Relaxed surfaces of LaPbTiGaO6 (R3)

Miller indices refer to the conventional cell with roughly a = 5.5 Å, c = 13.5 Å. A slab's termination, or an adsorbate's site, needn't be the most stable one. Unless it was free, the lattice is the bulk crystal's, which may come from another functional.

A (01-12) slab (3 Ga, 3 La, 18 O, 3 Pb and 3 Ti atoms), relaxed in r2SCAN with the first 10 atoms held:
30
Lattice="5.5195 0 0 0 5.5448 0 0 0 25.6342" pbc="T T F"
O 1.188 4.327 11.732
O 3.983 4.057 11.791
Ti 2.75 0 11.915
Ga 5.504 2.772 11.918
O 4.196 1.276 12.09
O 1.494 1.522 12.162
Pb 0.026 0 13.854
La 2.777 2.772 13.86
O 5.486 2.984 13.902
O 2.717 5.24 13.879
O 4.105 1.385 7.947
O 1.307 1.348 7.955
Ga 2.723 0 8.099
Ti 5.488 2.658 8.116
O 1.314 4.164 8.163
O 4.143 4.186 8.184
Pb 2.734 2.794 9.696
La 5.482 5.477 9.803
O 2.733 0.174 10.028
O 5.485 2.525 9.956
O 1.172 1.24 15.708
O 3.869 1.667 15.756
Ti 0.061 2.81 15.82
Ga 2.832 5.525 15.833
O 1.564 3.959 16.057
O 4.386 4.372 16.126
La 0.27 0.097 17.611
O 2.634 0.306 17.799
O 5.432 2.381 17.802
Pb 3.032 2.601 17.778
